Relaxed crystal structures

SnIr3Te5 (P2/m), relaxed in r2SCAN:
{"group": "P2/m", "cell": {"a": 6.453, "b": 4.08, "c": 16.243, "beta": 91.05}, "sites": [["Sn", "2m", 0.3557, 0, 0.2567], ["Ir", "1a", 0, 0, 0], ["Ir", "1h", 0.5, 0.5, 0.5], ["Ir", "2m", 0.0071, 0, 0.663], ["Ir", "2n", 0.4981, 0.5, 0.1655], ["Te", "2m", 0.367, 0, 0.9266], ["Te", "2m", 0.3813, 0, 0.5953], ["Te", "2n", 0.1307, 0.5, 0.0947], ["Te", "2n", 0.1318, 0.5, 0.4257], ["Te", "2n", 0.1409, 0.5, 0.7564]]}

Nb6IrSn (Pm-3), relaxed in r2SCAN:
{"group": "Pm-3", "cell": {"a": 5.222}, "sites": [["Ir", "1a", 0, 0, 0], ["Sn", "1b", 0.5, 0.5, 0.5], ["Nb", "6f", 0.2422, 0, 0.5]]}

Zr6IrTe2 (P-62m), relaxed in r2SCAN:
{"group": "P-62m", "cell": {"a": 7.822, "c": 3.701}, "sites": [["Zr", "3g", 0.2474, 0, 0.5], ["Zr", "3f", 0.592, 0, 0], ["Ir", "1a", 0, 0, 0], ["Te", "2d", "1/3", "2/3", 0.5]]}

Li5IrSn2 (P-4m2), relaxed in r2SCAN:
{"group": "P-4m2", "cell": {"a": 4.531, "c": 6.379}, "sites": [["Ir", "1a", 0, 0, 0], ["Sn", "2g", 0, 0.5, 0.2306], ["Li", "1b", 0.5, 0.5, 0], ["Li", "1c", 0.5, 0.5, 0.5], ["Li", "1d", 0, 0, 0.5], ["Li", "2g", 0, 0.5, 0.7663]]}

Y3IrTe2 (P-3m1), relaxed in r2SCAN:
{"group": "P-3m1", "cell": {"a": 4.181, "c": 11.102}, "sites": [["Ir", "1a", 0, 0, 0], ["Y", "2d", "1/3", "2/3", 0.1271], ["Te", "2d", "1/3", "2/3", 0.6694], ["Y", "1b", 0, 0, 0.5]]}

Y5IrTe4 (C2/m), relaxed in r2SCAN:
{"group": "C2/m", "cell": {"a": 14.702, "b": 4.225, "c": 10.848, "beta": 120.5}, "sites": [["Ir", "2a", 0, 0, 0], ["Te", "4i", 0.1918, 0, 0.8031], ["Te", "4i", 0.3891, 0, 0.5829], ["Y", "4i", 0.1781, 0, 0.2608], ["Y", "4i", 0.5803, 0, 0.9156], ["Y", "2c", 0, 0, 0.5]]}

Y5IrSn3 (P63/mcm), relaxed in r2SCAN:
{"group": "P6_3/mcm", "cell": {"a": 9.132, "c": 6.682}, "sites": [["Y", "4d", "1/3", "2/3", 0], ["Y", "6g", 0.2415, 0, 0.25], ["Sn", "6g", 0.5959, 0, 0.25], ["Ir", "2b", 0, 0, 0]]}

Y5IrSn3 (Pnma), relaxed in r2SCAN:
{"group": "Pnma", "cell": {"a": 7.288, "b": 15.55, "c": 8.493}, "sites": [["Y", "4c", 0.1961, 0.25, 0.0107], ["Y", "8d", 0.0013, 0.0901, 0.7002], ["Y", "8d", 0.1781, 0.633, 0.8388], ["Ir", "4c", 0.0347, 0.25, 0.3612], ["Sn", "4c", 0.2714, 0.25, 0.6403], ["Sn", "8d", 0.196, 0.0393, 0.0369]]}
